Relaxed surfaces of KV4S8 (R3m)

Miller indices refer to the conventional cell with roughly a = 6.5 Å, c = 24.3 Å. A slab's termination, or an adsorbate's site, needn't be the most stable one. Unless it was free, the lattice is the bulk crystal's, which may come from another functional.

A (10-14) slab (2 K, 16 S and 8 V atoms, net moment 10 μB), relaxed in r2SCAN with the first 13 atoms held:
26
Lattice="6.682 0 0 0 11.0914 0 0 0 22.3169" pbc="T T F"
K 3.341 9.907 9.423
S 0 6.803 9.744
S 3.341 6.677 9.833
V 1.527 5.083 10.182
V 5.155 5.083 10.182
S 3.341 3.489 10.268
S 0 3.335 10.38
S 1.65 8.715 11.937
S 5.032 8.715 11.937
V 0 6.923 12.082
V 3.341 7.161 12.083
S 1.694 5.376 12.488
S 4.988 5.376 12.488
S 1.687 1.613 7.658
S 4.995 1.613 7.658
S 1.65 4.734 7.68
S 5.032 4.734 7.68
V 3.341 3.15 8.121
V 0 3.109 8.153
K 0 2.564 13.561
V 1.703 8.986 14.136
V 4.979 8.986 14.136
S 0 7.387 14.576
S 3.341 7.36 14.577
S 0 10.489 14.63
S 3.341 10.489 14.692

A (10-14) slab (2 K, 16 S and 8 V atoms, net moment 10 μB), relaxed in r2SCAN with the first 13 atoms held:
26
Lattice="6.682 0 0 0 11.0914 0 0 0 22.3169" pbc="T T F"
S 0 10.489 6.437
S 3.341 10.489 6.375
S 0 7.387 6.491
S 3.341 7.36 6.49
V 1.703 8.986 6.931
V 4.979 8.986 6.931
K 0 2.564 7.506
S 1.694 5.376 8.579
S 4.988 5.376 8.579
V 0 6.923 8.985
V 3.341 7.161 8.984
S 1.65 8.715 9.13
S 5.032 8.715 9.13
S 0 3.344 10.526
S 3.341 3.353 10.506
V 1.665 5.14 10.879
V 5.017 5.14 10.879
S 0 6.77 11.292
S 3.341 6.78 11.303
K 3.341 10.104 11.818
V 0 3.019 12.681
V 3.341 3.014 12.66
S 1.693 1.489 13.126
S 4.989 1.489 13.126
S 1.683 4.589 13.257
S 4.999 4.589 13.257

A (10-14) slab with H added as an adsorbate (1 H, 2 K, 16 S and 8 V atoms, net moment 11 μB), relaxed in r2SCAN with the first 13 atoms held:
27
Lattice="6.682 0 0 0 11.0914 0 0 0 22.3169" pbc="T T F"
S 1.687 1.613 6.408
S 4.995 1.613 6.408
S 1.65 4.734 6.43
S 5.032 4.734 6.43
V 0 3.109 6.903
V 3.341 3.15 6.871
K 3.341 9.907 8.173
S 0 6.803 8.494
S 3.341 6.677 8.583
V 1.527 5.083 8.932
V 5.155 5.083 8.932
S 3.341 3.489 9.018
S 0 3.335 9.13
S 1.672 8.739 10.593
S 5.01 8.739 10.593
V 0 6.963 10.849
V 3.341 6.899 10.876
S 1.641 5.293 11.252
S 5.041 5.293 11.252
K 0 2.725 12.256
V 1.759 8.893 12.778
V 4.923 8.893 12.778
S 0 10.647 13.111
S 3.341 7.259 13.267
S 0 7.456 13.344
S 3.341 10.343 13.565
H 0 10.658 14.455

A (10-14) slab with H added as an adsorbate (1 H, 2 K, 16 S and 8 V atoms, net moment 11 μB), relaxed in r2SCAN with the first 13 atoms held:
27
Lattice="6.682 0 0 0 11.0914 0 0 0 22.3169" pbc="T T F"
S 1.687 1.613 6.408
S 4.995 1.613 6.408
S 1.65 4.734 6.43
S 5.032 4.734 6.43
V 0 3.109 6.903
V 3.341 3.15 6.871
K 3.341 9.907 8.173
S 0 6.803 8.494
S 3.341 6.677 8.583
V 1.527 5.083 8.932
V 5.155 5.083 8.932
S 3.341 3.489 9.018
S 0 3.335 9.13
S 1.66 8.81 10.523
S 5.022 8.81 10.523
V 0 7.027 10.835
V 3.341 7.115 10.953
S 1.667 5.406 11.245
S 5.015 5.406 11.245
H 0 0.019 11.553
K 0 3.006 12.408
V 1.784 9.065 12.714
V 4.898 9.065 12.714
S 0 10.843 12.873
S 3.341 7.42 13.279
S 0 7.655 13.323
S 3.341 10.605 13.332

A (10-14) slab (2 K, 16 S and 8 V atoms, net moment 10 μB), relaxed in r2SCAN with the first 13 atoms held:
26
Lattice="6.682 0 0 0 11.0914 0 0 0 22.3169" pbc="T T F"
S 1.687 1.613 6.408
S 4.995 1.613 6.408
S 1.65 4.734 6.43
S 5.032 4.734 6.43
V 0 3.109 6.903
V 3.341 3.15 6.871
K 3.341 9.907 8.173
S 0 6.803 8.494
S 3.341 6.677 8.583
V 1.527 5.083 8.932
V 5.155 5.083 8.932
S 3.341 3.489 9.018
S 0 3.335 9.13
S 1.668 8.714 10.547
S 5.014 8.714 10.547
V 3.341 6.89 10.841
V 0 6.935 10.856
S 1.652 5.285 11.262
S 5.03 5.285 11.262
K 0 2.461 12.277
V 1.733 9.019 12.709
V 4.949 9.019 12.709
S 0 7.456 13.242
S 0 10.487 13.22
S 3.341 10.585 13.155
S 3.341 7.403 13.261

A (10-14) slab with OH added as an adsorbate (1 H, 2 K, 1 O, 16 S and 8 V atoms, net moment 9 μB), relaxed in r2SCAN with the first 13 atoms held:
28
Lattice="6.682 0 0 0 11.0914 0 0 0 22.3169" pbc="T T F"
S 1.687 1.613 6.408
S 4.995 1.613 6.408
S 1.65 4.734 6.43
S 5.032 4.734 6.43
V 0 3.109 6.903
V 3.341 3.15 6.871
K 3.341 9.907 8.173
S 0 6.803 8.494
S 3.341 6.677 8.583
V 1.527 5.083 8.932
V 5.155 5.083 8.932
S 3.341 3.489 9.018
S 0 3.335 9.13
S 5.021 8.65 10.43
V 3.226 6.928 10.824
S 1.687 8.698 10.782
V 0.108 6.958 10.858
S 5.023 5.359 11.246
S 1.655 5.263 11.283
K 5.223 2.192 11.868
V 4.933 9.078 12.551
S 3.432 10.798 12.798
S 6.631 10.616 12.858
S 3.462 7.469 13.222
S 6.658 7.592 13.195
V 1.832 9.252 13.265
O 1.764 9.17 15.021
H 1.366 8.469 15.548

A (10-14) slab with OH added as an adsorbate (1 H, 2 K, 1 O, 16 S and 8 V atoms, net moment 9 μB), relaxed in r2SCAN with the first 13 atoms held:
28
Lattice="6.682 0 0 0 11.0914 0 0 0 22.3169" pbc="T T F"
S 0 10.489 6.437
S 3.341 10.489 6.375
S 0 7.387 6.491
S 3.341 7.36 6.49
V 1.703 8.986 6.931
V 4.979 8.986 6.931
K 0 2.564 7.506
S 1.694 5.376 8.579
S 4.988 5.376 8.579
V 0 6.923 8.985
V 3.341 7.161 8.984
S 1.65 8.715 9.13
S 5.032 8.715 9.13
S 3.32 3.411 10.407
S 0 3.361 10.763
V 1.55 5.118 10.851
V 5.122 5.114 10.878
S 3.34 6.72 11.282
S 6.679 6.794 11.32
K 3.51 9.92 11.806
V 3.241 2.981 12.523
S 1.74 1.262 12.788
S 4.938 1.44 12.827
S 4.959 4.459 13.198
S 1.769 4.574 13.223
V 0.134 2.793 13.254
O 0.062 2.86 15.011
H 6.309 3.544 15.532

A (10-14) slab (2 K, 16 S and 8 V atoms, net moment 10 μB), relaxed in r2SCAN with the first 13 atoms held:
26
Lattice="6.682 0 0 0 11.0914 0 0 0 22.3169" pbc="T T F"
S 0 10.489 6.437
S 3.341 10.489 6.375
S 0 7.387 6.491
S 3.341 7.36 6.49
V 1.703 8.986 6.931
V 4.979 8.986 6.931
K 0 2.564 7.506
S 1.694 5.376 8.579
S 4.988 5.376 8.579
V 0 6.923 8.985
V 3.341 7.161 8.984
S 1.65 8.715 9.13
S 5.032 8.715 9.13
S 0.003 3.345 10.52
S 3.335 3.343 10.499
V 1.678 5.137 10.874
V 4.999 5.145 10.888
S 3.341 6.789 11.309
S 6.68 6.758 11.288
K 3.484 10.095 11.788
V 3.26 3.021 12.645
V 0.082 2.998 12.66
S 1.681 1.402 13.041
S 5.004 1.54 13.098
S 5.008 4.546 13.232
S 1.675 4.608 13.269

A (10-14) slab with H added as an adsorbate (1 H, 2 K, 16 S and 8 V atoms, net moment 11 μB), relaxed in r2SCAN with the first 13 atoms held:
27
Lattice="6.682 0 0 0 11.0914 0 0 0 22.3169" pbc="T T F"
S 1.687 1.613 6.408
S 4.995 1.613 6.408
S 1.65 4.734 6.43
S 5.032 4.734 6.43
V 0 3.109 6.903
V 3.341 3.15 6.871
K 3.341 9.907 8.173
S 0 6.803 8.494
S 3.341 6.677 8.583
V 1.527 5.083 8.932
V 5.155 5.083 8.932
S 3.341 3.489 9.018
S 0 3.335 9.13
S 1.607 8.828 10.49
S 4.97 8.751 10.521
V 0.019 7.01 10.845
V 3.176 7.038 10.93
S 4.969 5.427 11.232
S 1.6 5.324 11.276
K 4.59 2.229 11.822
V 4.883 9.044 12.681
V 1.708 9.073 12.688
S 6.626 10.837 12.845
S 3.289 7.441 13.258
S 6.651 7.638 13.304
S 3.312 10.584 13.348
H 6.614 11.006 14.179

A (10-14) slab with H added as an adsorbate (1 H, 2 K, 16 S and 8 V atoms, net moment 9 μB), relaxed in r2SCAN with the first 13 atoms held:
27
Lattice="6.682 0 0 0 11.0914 0 0 0 22.3169" pbc="T T F"
S 1.687 1.613 6.408
S 4.995 1.613 6.408
S 1.65 4.734 6.43
S 5.032 4.734 6.43
V 0 3.109 6.903
V 3.341 3.15 6.871
K 3.341 9.907 8.173
S 0 6.803 8.494
S 3.341 6.677 8.583
V 1.527 5.083 8.932
V 5.155 5.083 8.932
S 3.341 3.489 9.018
S 0 3.335 9.13
S 1.66 8.736 10.542
S 5.011 8.734 10.551
V 3.321 6.875 10.832
V 0.02 6.947 10.874
S 1.646 5.284 11.279
S 5.036 5.304 11.261
K 3.351 2.672 12.11
V 1.782 8.986 12.697
V 4.871 8.991 12.691
S 3.33 10.657 13.067
H 6.642 0.527 13.215
S 3.332 7.388 13.268
S 6.664 7.5 13.271
S 6.657 10.319 13.591

A (10-14) slab (2 K, 16 S and 8 V atoms, net moment 10 μB), relaxed in r2SCAN with the first 13 atoms held:
26
Lattice="6.682 0 0 0 11.0914 0 0 0 22.3169" pbc="T T F"
S 1.687 1.613 6.408
S 4.995 1.613 6.408
S 1.65 4.734 6.43
S 5.032 4.734 6.43
V 0 3.109 6.903
V 3.341 3.15 6.871
K 3.341 9.907 8.173
S 0 6.803 8.494
S 3.341 6.677 8.583
V 1.527 5.083 8.932
V 5.155 5.083 8.932
S 3.341 3.489 9.018
S 0 3.335 9.13
S 4.941 8.709 10.509
S 1.562 8.812 10.457
V 0.022 6.991 10.861
V 3.107 7.03 10.915
S 4.931 5.438 11.228
S 1.59 5.307 11.293
K 5.011 2.187 11.936
V 4.914 9.143 12.649
V 1.604 9.153 12.648
S 3.272 10.704 13.048
S 6.583 10.665 13.095
S 6.609 7.576 13.231
S 3.255 7.579 13.27
